Relaxed point defects in Al3O3N (R-3m)

Each is one defect in a periodic cell, named by the atoms that it adds and removes. Nearby atoms may have rearranged, and its site needn't be the most stable one. Unless it was free, the lattice is the bulk crystal's, which may come from another functional.

One interstitial F atom (Al6FN2O6, net moment 1 μB), relaxed in r2SCAN with the lattice free:
15
Lattice="2.8869 1.6668 4.7001 0 -3.3334 4.7001 2.8869 -1.6668 -4.7001" pbc="T T T"
Al 1.524 -0.878 -2.375
N 2.968 -1.712 -1.286
Al 0.081 -0.045 -0.025
Al 2.968 -1.712 0.604
O 2.968 -3.573 1.111
O 1.356 -0.781 1.111
O 4.579 -0.781 1.11
Al 0.081 -1.712 2.325
F 2.968 -1.712 2.325
Al 1.524 0.789 2.325
O 1.356 -2.642 3.539
O 4.579 -2.642 3.539
O 2.968 0.149 3.539
Al 2.968 -1.712 4.046
N 2.968 -1.711 5.936
